Relaxed structures from a DFT study of an adlayer of dmbd on Ru(0001)

They can include metastable forms and reference structures, such as a clean host or a free molecule. Learned potentials proposed many of the starting structures, and made any amorphous part.

A slab (C6H10Ru100), relaxed in rev-vdW-DF2 with the first 50 atoms held:
116
Lattice="13.5531 0 0 -6.7765 11.7373 0 0 0 25" pbc="T T F"
Ru 0 1.565 6
Ru 2.711 1.565 6
Ru 5.421 1.565 6
Ru 8.132 1.565 6
Ru 10.842 1.565 6
Ru -1.355 3.912 6
Ru 1.355 3.912 6
Ru 4.066 3.912 6
Ru 6.777 3.912 6
Ru 9.487 3.912 6
Ru -2.711 6.26 6
Ru 0 6.26 6
Ru 2.711 6.26 6
Ru 5.421 6.26 6
Ru 8.132 6.26 6
Ru -4.066 8.607 6
Ru -1.355 8.607 6
Ru 1.355 8.607 6
Ru 4.066 8.607 6
Ru 6.776 8.607 6
Ru -5.421 10.955 6
Ru -2.711 10.955 6
Ru 0 10.955 6
Ru 2.711 10.955 6
Ru 5.421 10.955 6
Ru 1.355 0.782 8.138
Ru 4.066 0.782 8.138
Ru 6.777 0.782 8.138
Ru 9.487 0.782 8.138
Ru 12.198 0.782 8.138
Ru 0 3.13 8.138
Ru 2.711 3.13 8.138
Ru 5.421 3.13 8.138
Ru 8.132 3.13 8.138
Ru 10.843 3.13 8.138
Ru -1.355 5.477 8.138
Ru 1.355 5.477 8.138
Ru 4.066 5.477 8.138
Ru 6.777 5.477 8.138
Ru 9.487 5.477 8.138
Ru -2.711 7.825 8.138
Ru 0 7.825 8.138
Ru 2.711 7.825 8.138
Ru 5.421 7.825 8.138
Ru 8.132 7.825 8.138
Ru -4.066 10.172 8.138
Ru -1.355 10.172 8.138
Ru 1.355 10.172 8.138
Ru 4.066 10.172 8.138
Ru 6.777 10.172 8.138
Ru 0 10.953 10.238
Ru -0.004 1.565 10.277
Ru 2.702 1.568 10.253
Ru 5.431 1.558 10.279
Ru 8.125 1.566 10.274
Ru 10.843 1.565 10.276
Ru -1.357 3.913 10.274
Ru 1.352 3.914 10.284
Ru 4.061 3.919 10.273
Ru 6.787 3.919 10.272
Ru 9.486 3.911 10.282
Ru -2.713 6.263 10.277
Ru 0.003 6.259 10.278
Ru 2.71 6.263 10.275
Ru 5.423 6.264 10.27
Ru 8.128 6.263 10.279
Ru -4.067 8.609 10.276
Ru -1.361 8.594 10.272
Ru 1.356 8.611 10.279
Ru 4.069 8.607 10.272
Ru 6.775 8.608 10.275
Ru -5.417 10.96 10.274
Ru -2.713 10.959 10.281
Ru 2.707 10.955 10.278
Ru 5.421 10.955 10.274
Ru 1.332 0.769 12.336
Ru 9.515 0.8 12.336
Ru 12.202 0.78 12.341
Ru -0.008 3.13 12.34
Ru 2.683 3.145 12.344
Ru 8.152 3.147 12.338
Ru 10.84 3.127 12.341
Ru 5.415 3.177 12.35
Ru -1.358 5.479 12.34
Ru 1.363 5.48 12.341
Ru 4.061 5.518 12.334
Ru 6.779 5.488 12.34
Ru 9.484 5.474 12.341
Ru -2.712 7.82 12.338
Ru 0.007 7.785 12.334
Ru 2.709 7.829 12.337
Ru 5.423 7.826 12.342
Ru 8.135 7.833 12.341
Ru -1.374 10.138 12.348
Ru -4.089 10.166 12.339
Ru 4.068 10.172 12.338
Ru 6.781 10.177 12.339
Ru 4.079 0.811 12.438
Ru 6.8 0.763 12.442
Ru 1.386 10.166 12.355
C 4.297 2.251 14.138
C -0.2 11.044 14.103
H -1.056 10.271 14.23
H 5.147 3.027 14.256
C 6.186 0.65 14.511
C 4.7 0.904 14.514
H 3.395 2.668 14.625
H 0.707 10.613 14.58
H 2.79 0.385 15.402
H 8.092 1.132 15.426
H 6.93 2.473 15.449
H -2.802 10.801 15.431
C 3.858 0.153 15.524
C 7.027 1.38 15.537
H 4.159 0.44 16.55
H 6.708 1.095 16.558

A slab (C6H10Ru100), relaxed in rev-vdW-DF2 with the first 50 atoms held:
116
Lattice="13.5531 0 0 -6.7765 11.7373 0 0 0 25" pbc="T T F"
Ru 0 1.565 6
Ru 2.711 1.565 6
Ru 5.421 1.565 6
Ru 8.132 1.565 6
Ru 10.842 1.565 6
Ru -1.355 3.912 6
Ru 1.355 3.912 6
Ru 4.066 3.912 6
Ru 6.777 3.912 6
Ru 9.487 3.912 6
Ru -2.711 6.26 6
Ru 0 6.26 6
Ru 2.711 6.26 6
Ru 5.421 6.26 6
Ru 8.132 6.26 6
Ru -4.066 8.607 6
Ru -1.355 8.607 6
Ru 1.355 8.607 6
Ru 4.066 8.607 6
Ru 6.776 8.607 6
Ru -5.421 10.955 6
Ru -2.711 10.955 6
Ru 0 10.955 6
Ru 2.711 10.955 6
Ru 5.421 10.955 6
Ru 1.355 0.782 8.138
Ru 4.066 0.782 8.138
Ru 6.777 0.782 8.138
Ru 9.487 0.782 8.138
Ru 12.198 0.782 8.138
Ru 0 3.13 8.138
Ru 2.711 3.13 8.138
Ru 5.421 3.13 8.138
Ru 8.132 3.13 8.138
Ru 10.843 3.13 8.138
Ru -1.355 5.477 8.138
Ru 1.355 5.477 8.138
Ru 4.066 5.477 8.138
Ru 6.777 5.477 8.138
Ru 9.487 5.477 8.138
Ru -2.711 7.825 8.138
Ru 0 7.825 8.138
Ru 2.711 7.825 8.138
Ru 5.421 7.825 8.138
Ru 8.132 7.825 8.138
Ru -4.066 10.172 8.138
Ru -1.355 10.172 8.138
Ru 1.355 10.172 8.138
Ru 4.066 10.172 8.138
Ru 6.777 10.172 8.138
Ru 4.058 3.918 10.231
Ru -0.003 1.564 10.272
Ru 2.71 1.571 10.279
Ru 5.422 1.574 10.276
Ru 8.135 1.563 10.28
Ru 10.846 1.563 10.27
Ru -1.353 3.91 10.275
Ru 1.355 3.911 10.279
Ru 6.775 3.903 10.272
Ru 9.492 3.916 10.274
Ru -2.71 6.261 10.278
Ru -0.002 6.261 10.273
Ru 2.699 6.274 10.269
Ru 5.426 6.254 10.282
Ru 8.126 6.256 10.282
Ru -4.066 8.611 10.282
Ru -1.353 8.609 10.271
Ru 1.356 8.611 10.275
Ru 4.066 8.611 10.278
Ru 6.776 8.61 10.269
Ru -5.422 10.956 10.274
Ru -2.711 10.954 10.277
Ru 0.001 10.959 10.28
Ru 2.714 10.956 10.276
Ru 5.422 10.959 10.275
Ru 1.355 0.779 12.338
Ru 4.067 0.75 12.332
Ru 6.783 0.757 12.335
Ru 9.498 0.774 12.339
Ru 12.199 0.783 12.344
Ru 0.011 3.131 12.337
Ru 8.175 3.103 12.344
Ru 10.861 3.129 12.335
Ru -1.355 5.47 12.342
Ru 1.319 5.497 12.332
Ru 4.033 5.508 12.336
Ru 9.529 5.494 12.328
Ru -2.706 7.829 12.338
Ru 0.005 7.827 12.339
Ru 2.708 7.835 12.336
Ru 5.408 7.845 12.329
Ru 8.154 7.848 12.334
Ru -4.068 10.18 12.343
Ru -1.354 10.176 12.339
Ru 1.356 10.177 12.344
Ru 4.071 10.173 12.342
Ru 6.782 10.175 12.34
Ru 2.694 3.114 12.36
Ru 5.428 3.128 12.415
Ru 6.807 5.509 12.45
C 4.239 4.031 14.088
H 4.047 5.151 14.263
H 8.327 3.008 14.547
H 3.371 3.487 14.526
C 5.548 3.55 14.533
C 6.683 4.5 14.581
C 6.538 5.922 14.601
H 5.568 6.375 14.822
H 8.802 4.676 15.02
H 7.384 6.49 14.998
C 7.992 3.937 15.081
H 4.712 1.697 15.261
H 6.481 1.732 15.31
C 5.579 2.346 15.45
H 7.893 3.617 16.135
H 5.547 2.67 16.507

A slab (C6H10Ru100), relaxed in rev-vdW-DF2 with the first 50 atoms held:
116
Lattice="13.5531 0 0 -6.7765 11.7373 0 0 0 25" pbc="T T F"
Ru 0 1.565 6
Ru 2.711 1.565 6
Ru 5.421 1.565 6
Ru 8.132 1.565 6
Ru 10.842 1.565 6
Ru -1.355 3.912 6
Ru 1.355 3.912 6
Ru 4.066 3.912 6
Ru 6.777 3.912 6
Ru 9.487 3.912 6
Ru -2.711 6.26 6
Ru 0 6.26 6
Ru 2.711 6.26 6
Ru 5.421 6.26 6
Ru 8.132 6.26 6
Ru -4.066 8.607 6
Ru -1.355 8.607 6
Ru 1.355 8.607 6
Ru 4.066 8.607 6
Ru 6.776 8.607 6
Ru -5.421 10.955 6
Ru -2.711 10.955 6
Ru 0 10.955 6
Ru 2.711 10.955 6
Ru 5.421 10.955 6
Ru 1.355 0.782 8.138
Ru 4.066 0.782 8.138
Ru 6.777 0.782 8.138
Ru 9.487 0.782 8.138
Ru 12.198 0.782 8.138
Ru 0 3.13 8.138
Ru 2.711 3.13 8.138
Ru 5.421 3.13 8.138
Ru 8.132 3.13 8.138
Ru 10.843 3.13 8.138
Ru -1.355 5.477 8.138
Ru 1.355 5.477 8.138
Ru 4.066 5.477 8.138
Ru 6.777 5.477 8.138
Ru 9.487 5.477 8.138
Ru -2.711 7.825 8.138
Ru 0 7.825 8.138
Ru 2.711 7.825 8.138
Ru 5.421 7.825 8.138
Ru 8.132 7.825 8.138
Ru -4.066 10.172 8.138
Ru -1.355 10.172 8.138
Ru 1.355 10.172 8.138
Ru 4.066 10.172 8.138
Ru 6.777 10.172 8.138
Ru 0.01 1.562 10.283
Ru 2.712 1.563 10.272
Ru 5.426 1.568 10.286
Ru 8.132 1.563 10.275
Ru 10.841 1.567 10.28
Ru -1.355 3.914 10.278
Ru 1.355 3.913 10.27
Ru 4.063 3.912 10.273
Ru 6.775 3.914 10.278
Ru 9.488 3.913 10.273
Ru -2.71 6.258 10.277
Ru 0.001 6.26 10.271
Ru 2.708 6.263 10.274
Ru 5.42 6.26 10.273
Ru 8.133 6.259 10.28
Ru -4.068 8.608 10.273
Ru -1.36 8.611 10.271
Ru 1.356 8.605 10.273
Ru 4.06 8.607 10.272
Ru 6.769 8.6 10.274
Ru -5.423 10.96 10.264
Ru -2.714 10.954 10.274
Ru -0.003 10.951 10.277
Ru 2.711 10.953 10.277
Ru 5.41 10.958 10.27
Ru 6.798 0.777 12.337
Ru 9.489 0.777 12.343
Ru 12.165 0.797 12.33
Ru -0.014 3.149 12.334
Ru 5.429 3.15 12.334
Ru 8.131 3.129 12.34
Ru 10.844 3.131 12.339
Ru 2.708 3.171 12.327
Ru -1.353 5.48 12.343
Ru 1.353 5.477 12.341
Ru 4.064 5.468 12.339
Ru 6.776 5.482 12.338
Ru 9.494 5.468 12.341
Ru -2.675 7.795 12.332
Ru -0.004 7.825 12.338
Ru 2.711 7.825 12.342
Ru 5.382 7.8 12.337
Ru 6.735 10.133 12.343
Ru -1.322 10.153 12.332
Ru 1.35 10.171 12.342
Ru 4.059 10.173 12.339
Ru 1.33 0.805 12.413
Ru 4.108 0.8 12.356
Ru 8.119 7.797 12.36
Ru -4.077 10.156 12.402
C -5.42 9.509 14.119
H 7.106 9.951 14.33
H 4.505 0.665 14.403
H 8.136 8.475 14.534
C -4.274 10.325 14.536
C 2.362 0.044 14.588
C 1.103 0.725 14.591
H 0.2 0.169 14.857
C 3.569 0.837 15.019
H 1.112 1.743 14.989
H 3.364 1.913 15.054
H -3.146 8.586 15.143
H -2.206 10.086 15.208
C -3.207 9.66 15.377
H 3.903 0.512 16.022
H -3.447 9.762 16.453

A slab (C6H10Ru100), relaxed in rev-vdW-DF2 with the first 50 atoms held:
116
Lattice="13.5531 0 0 -6.7765 11.7373 0 0 0 25" pbc="T T F"
Ru 0 1.565 6
Ru 2.711 1.565 6
Ru 5.421 1.565 6
Ru 8.132 1.565 6
Ru 10.842 1.565 6
Ru -1.355 3.912 6
Ru 1.355 3.912 6
Ru 4.066 3.912 6
Ru 6.777 3.912 6
Ru 9.487 3.912 6
Ru -2.711 6.26 6
Ru 0 6.26 6
Ru 2.711 6.26 6
Ru 5.421 6.26 6
Ru 8.132 6.26 6
Ru -4.066 8.607 6
Ru -1.355 8.607 6
Ru 1.355 8.607 6
Ru 4.066 8.607 6
Ru 6.776 8.607 6
Ru -5.421 10.955 6
Ru -2.711 10.955 6
Ru 0 10.955 6
Ru 2.711 10.955 6
Ru 5.421 10.955 6
Ru 1.355 0.782 8.138
Ru 4.066 0.782 8.138
Ru 6.777 0.782 8.138
Ru 9.487 0.782 8.138
Ru 12.198 0.782 8.138
Ru 0 3.13 8.138
Ru 2.711 3.13 8.138
Ru 5.421 3.13 8.138
Ru 8.132 3.13 8.138
Ru 10.843 3.13 8.138
Ru -1.355 5.477 8.138
Ru 1.355 5.477 8.138
Ru 4.066 5.477 8.138
Ru 6.777 5.477 8.138
Ru 9.487 5.477 8.138
Ru -2.711 7.825 8.138
Ru 0 7.825 8.138
Ru 2.711 7.825 8.138
Ru 5.421 7.825 8.138
Ru 8.132 7.825 8.138
Ru -4.066 10.172 8.138
Ru -1.355 10.172 8.138
Ru 1.355 10.172 8.138
Ru 4.066 10.172 8.138
Ru 6.777 10.172 8.138
Ru 0.002 1.566 10.271
Ru 2.713 1.563 10.275
Ru 5.417 1.564 10.274
Ru 8.128 1.566 10.279
Ru 10.842 1.556 10.278
Ru -1.358 3.917 10.276
Ru 1.352 3.912 10.27
Ru 4.066 3.914 10.274
Ru 6.775 3.909 10.277
Ru 9.485 3.907 10.264
Ru -2.712 6.256 10.266
Ru -0.008 6.254 10.284
Ru 2.713 6.259 10.282
Ru 5.418 6.261 10.286
Ru 8.13 6.259 10.273
Ru -4.067 8.609 10.271
Ru -1.358 8.609 10.276
Ru 1.354 8.608 10.279
Ru 4.066 8.608 10.272
Ru 6.774 8.611 10.276
Ru -5.422 10.958 10.27
Ru -2.711 10.961 10.272
Ru 0 10.96 10.276
Ru 2.71 10.957 10.277
Ru 5.423 10.956 10.274
Ru 1.35 0.787 12.341
Ru 4.067 0.783 12.343
Ru 6.777 0.785 12.341
Ru 9.476 0.75 12.335
Ru 12.214 0.755 12.33
Ru 0.045 3.109 12.327
Ru 2.711 3.133 12.341
Ru 5.394 3.118 12.34
Ru 1.376 5.475 12.337
Ru 4.064 5.473 12.343
Ru 0.014 7.845 12.333
Ru 2.71 7.825 12.339
Ru 5.415 7.834 12.341
Ru -2.714 7.876 12.323
Ru 8.11 7.873 12.327
Ru -4.064 10.177 12.338
Ru -1.355 10.175 12.34
Ru 1.35 10.175 12.342
Ru 4.068 10.174 12.339
Ru 6.782 10.175 12.34
Ru 8.1 3.114 12.356
Ru 10.864 3.077 12.36
Ru -1.334 5.502 12.41
Ru 6.747 5.483 12.354
Ru 9.453 5.509 12.404
H 10.513 2.591 14.156
C 8.386 4.729 14.214
H 8.396 3.628 14.436
C -2.648 4.855 14.513
C 9.589 5.508 14.524
H 7.446 5.169 14.601
C -1.429 5.611 14.602
C 10.992 3.391 14.851
H -1.49 6.661 14.896
H -0.563 5.095 15.025
H -3.382 7.56 15.03
H -1.533 3.074 15.055
H 8.426 7.252 15.054
C 9.409 6.804 15.28
H 10.364 3.182 15.738
H 9.46 6.621 16.37

A slab (C18H30Ru100), relaxed in rev-vdW-DF2 with the first 50 atoms held:
148
Lattice="13.5531 0 0 -6.7765 11.7373 0 0 0 25" pbc="T T F"
Ru 0 1.565 6
Ru 2.711 1.565 6
Ru 5.421 1.565 6
Ru 8.132 1.565 6
Ru 10.842 1.565 6
Ru -1.355 3.912 6
Ru 1.355 3.912 6
Ru 4.066 3.912 6
Ru 6.777 3.912 6
Ru 9.487 3.912 6
Ru -2.711 6.26 6
Ru 0 6.26 6
Ru 2.711 6.26 6
Ru 5.421 6.26 6
Ru 8.132 6.26 6
Ru -4.066 8.607 6
Ru -1.355 8.607 6
Ru 1.355 8.607 6
Ru 4.066 8.607 6
Ru 6.776 8.607 6
Ru -5.421 10.955 6
Ru -2.711 10.955 6
Ru 0 10.955 6
Ru 2.711 10.955 6
Ru 5.421 10.955 6
Ru 1.355 0.782 8.138
Ru 4.066 0.782 8.138
Ru 6.777 0.782 8.138
Ru 9.487 0.782 8.138
Ru 12.198 0.782 8.138
Ru 0 3.13 8.138
Ru 2.711 3.13 8.138
Ru 5.421 3.13 8.138
Ru 8.132 3.13 8.138
Ru 10.843 3.13 8.138
Ru -1.355 5.477 8.138
Ru 1.355 5.477 8.138
Ru 4.066 5.477 8.138
Ru 6.777 5.477 8.138
Ru 9.487 5.477 8.138
Ru -2.711 7.825 8.138
Ru 0 7.825 8.138
Ru 2.711 7.825 8.138
Ru 5.421 7.825 8.138
Ru 8.132 7.825 8.138
Ru -4.066 10.172 8.138
Ru -1.355 10.172 8.138
Ru 1.355 10.172 8.138
Ru 4.066 10.172 8.138
Ru 6.777 10.172 8.138
Ru 0.002 1.565 10.274
Ru 2.715 1.562 10.265
Ru 5.41 1.556 10.289
Ru 8.131 1.557 10.28
Ru 10.841 1.568 10.278
Ru -1.361 3.916 10.271
Ru 1.356 3.919 10.279
Ru 4.074 3.918 10.263
Ru 6.781 3.911 10.27
Ru 9.484 3.917 10.268
Ru -2.713 6.254 10.269
Ru -0.006 6.254 10.276
Ru 2.714 6.263 10.269
Ru 5.424 6.253 10.278
Ru 8.125 6.255 10.266
Ru -4.063 8.607 10.286
Ru -1.36 8.609 10.275
Ru 1.357 8.615 10.27
Ru 4.06 8.606 10.275
Ru 6.768 8.612 10.279
Ru -5.42 10.96 10.263
Ru -2.712 10.958 10.272
Ru 0.01 10.952 10.271
Ru 2.712 10.951 10.26
Ru 5.431 10.96 10.28
Ru 6.782 0.792 12.324
Ru 9.501 0.805 12.323
Ru 12.161 0.787 12.328
Ru 5.419 3.138 12.316
Ru 8.134 3.084 12.331
Ru 10.854 3.104 12.329
Ru 2.706 3.178 12.343
Ru -1.345 5.429 12.327
Ru 4.076 5.452 12.323
Ru -2.692 7.843 12.345
Ru -0.036 7.792 12.339
Ru 5.422 7.842 12.324
Ru 8.129 7.871 12.341
Ru -4.059 10.164 12.329
Ru -1.36 10.161 12.312
Ru 4.11 10.192 12.329
Ru 6.759 10.156 12.327
Ru 1.352 0.79 12.406
Ru 4.097 0.788 12.43
Ru -0.022 3.162 12.355
Ru 1.345 5.489 12.35
Ru 6.742 5.479 12.438
Ru 9.495 5.489 12.417
Ru 2.697 7.823 12.408
Ru 1.346 10.201 12.453
C 1.471 2.296 14.115
C 9.372 6.961 14.13
C 1.344 7.227 14.125
H 2.36 2.976 14.324
H 0.292 7.629 14.31
H 8.477 7.632 14.329
C 1.622 0.902 14.546
H 0.568 2.804 14.525
H -3.28 7.468 14.541
C 2.438 8.108 14.541
C 2.961 0.318 14.626
C 4.172 1.083 14.605
C 7.877 4.989 14.635
C 9.22 5.566 14.556
C 6.678 5.768 14.616
H 1.382 6.204 14.559
C 2.206 9.561 14.616
H -4.392 9.927 14.628
C 0.908 10.159 14.611
H 8.428 2.846 14.662
H 4.32 10.207 14.683
H 4.133 2.15 14.842
H 0.024 9.551 14.828
H 6.727 6.835 14.853
H 5.054 0.582 15.018
H 5.79 5.276 15.023
H 0.847 11.174 15.018
H -0.448 0.78 15.142
H 6.736 3.212 15.121
H -2.694 10.263 15.106
H 3.123 11.465 15.102
C 7.769 3.581 15.176
H 10.432 3.886 15.247
H -2.266 5.433 15.159
H 3.63 6.434 15.191
C 3.34 10.392 15.179
C -3.722 10.643 15.158
H 7.175 10.964 15.235
H 4.493 7.983 15.27
C 0.516 0.31 15.394
C 10.32 4.969 15.406
C 3.513 7.504 15.419
H 8.085 3.574 16.237
H 3.489 10.138 16.246
H -4.05 10.625 16.215
H 0.716 0.482 16.47
H 10.115 5.141 16.482
H 3.244 7.603 16.489

A slab (C18H30Ru100), relaxed in rev-vdW-DF2 with the first 50 atoms held:
148
Lattice="13.5531 0 0 -6.7765 11.7373 0 0 0 25" pbc="T T F"
Ru 0 1.565 6
Ru 2.711 1.565 6
Ru 5.421 1.565 6
Ru 8.132 1.565 6
Ru 10.842 1.565 6
Ru -1.355 3.912 6
Ru 1.355 3.912 6
Ru 4.066 3.912 6
Ru 6.777 3.912 6
Ru 9.487 3.912 6
Ru -2.711 6.26 6
Ru 0 6.26 6
Ru 2.711 6.26 6
Ru 5.421 6.26 6
Ru 8.132 6.26 6
Ru -4.066 8.607 6
Ru -1.355 8.607 6
Ru 1.355 8.607 6
Ru 4.066 8.607 6
Ru 6.776 8.607 6
Ru -5.421 10.955 6
Ru -2.711 10.955 6
Ru 0 10.955 6
Ru 2.711 10.955 6
Ru 5.421 10.955 6
Ru 1.355 0.782 8.138
Ru 4.066 0.782 8.138
Ru 6.777 0.782 8.138
Ru 9.487 0.782 8.138
Ru 12.198 0.782 8.138
Ru 0 3.13 8.138
Ru 2.711 3.13 8.138
Ru 5.421 3.13 8.138
Ru 8.132 3.13 8.138
Ru 10.843 3.13 8.138
Ru -1.355 5.477 8.138
Ru 1.355 5.477 8.138
Ru 4.066 5.477 8.138
Ru 6.777 5.477 8.138
Ru 9.487 5.477 8.138
Ru -2.711 7.825 8.138
Ru 0 7.825 8.138
Ru 2.711 7.825 8.138
Ru 5.421 7.825 8.138
Ru 8.132 7.825 8.138
Ru -4.066 10.172 8.138
Ru -1.355 10.172 8.138
Ru 1.355 10.172 8.138
Ru 4.066 10.172 8.138
Ru 6.777 10.172 8.138
Ru 2.709 1.565 10.234
Ru -4.069 8.599 10.245
Ru -0.022 1.568 10.265
Ru 5.416 1.558 10.269
Ru 8.123 1.559 10.281
Ru 10.843 1.569 10.277
Ru -1.36 3.915 10.27
Ru 1.357 3.911 10.283
Ru 4.063 3.9 10.29
Ru 6.771 3.915 10.27
Ru 9.488 3.916 10.264
Ru -2.707 6.252 10.275
Ru 0.009 6.262 10.276
Ru 2.714 6.263 10.267
Ru 5.418 6.261 10.271
Ru 8.141 6.254 10.28
Ru -1.356 8.605 10.276
Ru 1.36 8.607 10.268
Ru 4.072 8.602 10.266
Ru 6.773 8.602 10.285
Ru -5.416 10.945 10.288
Ru -2.715 10.968 10.278
Ru 0.007 10.958 10.278
Ru 2.71 10.958 10.282
Ru 5.428 10.958 10.272
Ru 1.308 0.786 12.347
Ru 6.768 0.76 12.33
Ru 12.228 0.757 12.327
Ru 0.002 3.147 12.322
Ru 5.451 3.132 12.326
Ru 8.082 3.096 12.343
Ru 4.072 5.43 12.332
Ru -1.307 5.505 12.331
Ru 1.345 5.453 12.324
Ru 6.774 5.471 12.313
Ru -2.697 7.82 12.323
Ru -0.003 7.793 12.32
Ru 8.128 7.833 12.32
Ru 4.069 10.216 12.342
Ru 6.785 10.179 12.331
Ru 4.065 0.811 12.444
Ru 9.464 0.798 12.358
Ru 2.701 3.148 12.356
Ru 10.845 3.121 12.411
Ru 9.47 5.495 12.417
Ru 2.712 7.834 12.41
Ru 5.455 7.824 12.431
Ru -1.328 10.139 12.351
Ru 1.346 10.201 12.352
Ru -4.043 10.162 12.455
C 2.674 1.362 14.092
C 9.474 2.435 14.118
C 2.854 9.321 14.122
H 1.577 1.004 14.229
C -2.681 9.656 14.159
H 8.455 2.878 14.349
H -1.589 10.008 14.27
H 3.742 10.007 14.319
C 3.649 0.354 14.503
H 9.469 1.392 14.52
C 3.024 7.929 14.546
H 1.954 9.822 14.541
C -3.655 10.68 14.515
H 2.75 2.365 14.566
C 10.629 3.231 14.561
H 3.835 5.217 14.625
C 9.246 5.375 14.595
C 4.375 7.362 14.621
C 5.571 8.146 14.604
C 10.498 4.677 14.664
H -2.769 8.677 14.664
H 8.326 4.828 14.826
H -0.912 5.188 14.782
H 5.522 9.215 14.833
H 9.255 6.385 15.02
H 6.463 7.659 15.011
H 11.749 1.467 15.099
H 5.522 5.586 15.101
H -0.863 2.963 15.231
C 4.489 5.952 15.152
H -2.034 6.516 15.187
H 0.963 7.78 15.164
C -1.884 5.431 15.255
H 1.833 6.24 15.256
H 5.006 1.773 15.419
C 11.688 2.531 15.382
C 1.935 7.325 15.409
H -5.043 9.287 15.425
H -5.613 10.968 15.43
H 5.589 0.098 15.457
C 4.688 0.726 15.541
C -4.72 10.333 15.536
H 4.162 5.929 16.209
H -1.79 5.163 16.325
H 11.446 2.591 16.461
H 2.146 7.506 16.481
H 4.278 0.599 16.562
H -4.326 10.467 16.562

A slab (C18H30Ru100), relaxed in rev-vdW-DF2 with the first 50 atoms held:
148
Lattice="13.5531 0 0 -6.7765 11.7373 0 0 0 25" pbc="T T F"
Ru 0 1.565 6
Ru 2.711 1.565 6
Ru 5.421 1.565 6
Ru 8.132 1.565 6
Ru 10.842 1.565 6
Ru -1.355 3.912 6
Ru 1.355 3.912 6
Ru 4.066 3.912 6
Ru 6.777 3.912 6
Ru 9.487 3.912 6
Ru -2.711 6.26 6
Ru 0 6.26 6
Ru 2.711 6.26 6
Ru 5.421 6.26 6
Ru 8.132 6.26 6
Ru -4.066 8.607 6
Ru -1.355 8.607 6
Ru 1.355 8.607 6
Ru 4.066 8.607 6
Ru 6.776 8.607 6
Ru -5.421 10.955 6
Ru -2.711 10.955 6
Ru 0 10.955 6
Ru 2.711 10.955 6
Ru 5.421 10.955 6
Ru 1.355 0.782 8.138
Ru 4.066 0.782 8.138
Ru 6.777 0.782 8.138
Ru 9.487 0.782 8.138
Ru 12.198 0.782 8.138
Ru 0 3.13 8.138
Ru 2.711 3.13 8.138
Ru 5.421 3.13 8.138
Ru 8.132 3.13 8.138
Ru 10.843 3.13 8.138
Ru -1.355 5.477 8.138
Ru 1.355 5.477 8.138
Ru 4.066 5.477 8.138
Ru 6.777 5.477 8.138
Ru 9.487 5.477 8.138
Ru -2.711 7.825 8.138
Ru 0 7.825 8.138
Ru 2.711 7.825 8.138
Ru 5.421 7.825 8.138
Ru 8.132 7.825 8.138
Ru -4.066 10.172 8.138
Ru -1.355 10.172 8.138
Ru 1.355 10.172 8.138
Ru 4.066 10.172 8.138
Ru 6.777 10.172 8.138
Ru 0.006 1.559 10.278
Ru 2.705 1.562 10.268
Ru 5.417 1.563 10.272
Ru 8.125 1.557 10.268
Ru 10.843 1.567 10.274
Ru -1.361 3.906 10.273
Ru 1.35 3.914 10.28
Ru 4.069 3.917 10.281
Ru 6.77 3.913 10.273
Ru 9.486 3.92 10.268
Ru -2.712 6.256 10.257
Ru 0.001 6.257 10.287
Ru 2.713 6.267 10.275
Ru 5.418 6.261 10.272
Ru 8.144 6.255 10.28
Ru -4.064 8.597 10.279
Ru -1.363 8.613 10.272
Ru 1.355 8.612 10.265
Ru 4.061 8.607 10.268
Ru 6.778 8.605 10.28
Ru 2.717 10.947 10.274
Ru -5.415 10.953 10.262
Ru -2.713 10.961 10.274
Ru 0.008 10.952 10.275
Ru 5.426 10.954 10.278
Ru 6.773 0.76 12.321
Ru 9.483 0.779 12.338
Ru 12.208 0.759 12.322
Ru 0.001 3.145 12.32
Ru 8.099 3.087 12.338
Ru 2.724 3.173 12.345
Ru -1.35 5.47 12.324
Ru 4.112 5.49 12.331
Ru 6.741 5.493 12.323
Ru -2.701 7.848 12.32
Ru -0.038 7.807 12.34
Ru 5.456 7.819 12.328
Ru 8.108 7.831 12.333
Ru -4.059 10.121 12.337
Ru -1.365 10.158 12.318
Ru 4.115 10.187 12.333
Ru 6.758 10.154 12.324
Ru 1.322 0.786 12.432
Ru 4.07 0.796 12.409
Ru 10.825 3.12 12.408
Ru 5.435 3.156 12.356
Ru 1.338 5.453 12.355
Ru 9.477 5.502 12.444
Ru 2.715 7.813 12.425
Ru 1.341 10.197 12.408
C 3.942 2.279 14.132
C 9.46 2.526 14.123
C 1.347 7.129 14.124
H 8.411 2.937 14.311
H 3.05 2.957 14.332
H 0.34 7.602 14.347
H 4.841 2.788 14.546
C 10.564 3.392 14.543
H 1.321 6.083 14.512
C 2.451 0.299 14.628
C 3.79 0.883 14.55
C 1.248 1.073 14.61
H 9.489 1.503 14.556
C 10.351 4.845 14.617
C 9.064 5.465 14.606
C 2.519 7.887 14.58
H -3.778 9.891 14.632
C 1.21 10.069 14.591
H -1.083 5.451 14.651
C 2.441 9.332 14.678
H 1.294 2.139 14.847
H 8.169 4.875 14.822
H 0.278 9.548 14.835
H 4.598 9.753 14.863
H 0.362 0.576 15.015
H 9.015 6.483 15.003
H 1.248 11.076 15.02
H 5.862 0.746 15.129
H 3.587 6.085 15.099
H -2.255 6.739 15.083
H -5.462 10.257 15.118
H 11.744 1.703 15.179
C -2.051 5.662 15.161
C -4.429 10.626 15.161
H -1.777 10.935 15.23
H 3.521 11.14 15.181
H -0.94 3.244 15.286
H 4.57 7.549 15.257
C 3.622 10.053 15.288
C 4.896 0.282 15.389
C 11.629 2.771 15.421
C 3.555 7.147 15.396
H -1.888 5.411 16.227
H -4.094 10.607 16.216
H 3.656 9.819 16.369
H 4.708 0.455 16.467
H 11.352 2.857 16.491
H 3.307 7.198 16.474
